Relaxed structures: Fm-3m ZrO2(110) on R-3c RhF3(10-14)

2 cells of ZrO2(110) on 1 of RhF3(10-14), with [001] along [1-210]; the film is strained by −0.1% and −4.8% in the plane and +1.3% along its normal. The learned potential PET-MAD placed the film on the substrate, for up to three pairs of terminations. DFT then relaxed up to 6 Å on each side of the interface, with the rest of the substrate held and the rest of the film rigid, and the same atoms of each slab alone.

The strained slab of Fm-3m ZrO2(110) alone (44 O and 22 Zr atoms), relaxed in r2SCAN+rVV10:
66
Lattice="4.8371 0 0 0 7.1814 0 0 0 32" pbc="T T F"
O 3.592 0.424 6.876
O 1.211 0.557 6.88
O 1.212 4.014 6.874
O 3.593 4.148 6.88
Zr 2.362 2.286 7.105
Zr 2.439 5.878 7.105
Zr 4.82 0.491 8.58
Zr 4.82 4.082 8.577
O 3.609 2.285 8.691
O 1.192 5.875 8.691
O 1.187 2.288 8.769
O 3.614 5.879 8.769
O 1.19 0.466 10.544
O 3.622 0.517 10.545
O 1.191 4.108 10.547
O 3.622 4.056 10.543
Zr 2.409 2.287 10.6
Zr 2.398 5.876 10.6
Zr 4.822 0.492 12.364
O 1.198 2.287 12.364
O 3.609 2.286 12.364
Zr 4.822 4.083 12.364
O 1.198 5.878 12.364
O 3.609 5.877 12.364
O 1.19 0.491 14.183
O 3.617 0.492 14.184
Zr 2.404 2.287 14.183
O 1.19 4.082 14.183
O 3.617 4.082 14.184
Zr 2.404 5.878 14.183
Zr 4.822 0.492 16.003
O 1.198 2.287 16.003
O 3.609 2.286 16.002
Zr 4.822 4.083 16.003
O 1.198 5.878 16.003
O 3.609 5.877 16.002
O 1.19 0.491 17.822
O 3.617 0.492 17.822
Zr 2.404 2.287 17.822
O 1.19 4.082 17.822
O 3.617 4.082 17.822
Zr 2.404 5.878 17.822
Zr 4.822 0.492 19.641
O 1.198 2.287 19.642
O 3.609 2.286 19.641
Zr 4.822 4.083 19.641
O 1.198 5.878 19.642
O 3.609 5.877 19.641
Zr 2.405 2.289 21.388
Zr 2.405 5.88 21.388
O 1.203 0.49 21.451
O 3.628 0.49 21.455
O 1.203 4.081 21.451
O 3.628 4.081 21.455
O 1.183 2.285 23.264
O 3.603 2.285 23.261
O 1.183 5.876 23.264
O 3.603 5.876 23.261
Zr 4.817 0.489 23.415
Zr 4.817 4.08 23.415
Zr 2.398 2.286 24.881
Zr 2.398 5.876 24.881
O 1.221 0.49 25.127
O 3.594 0.49 25.121
O 1.221 4.08 25.127
O 3.594 4.081 25.121
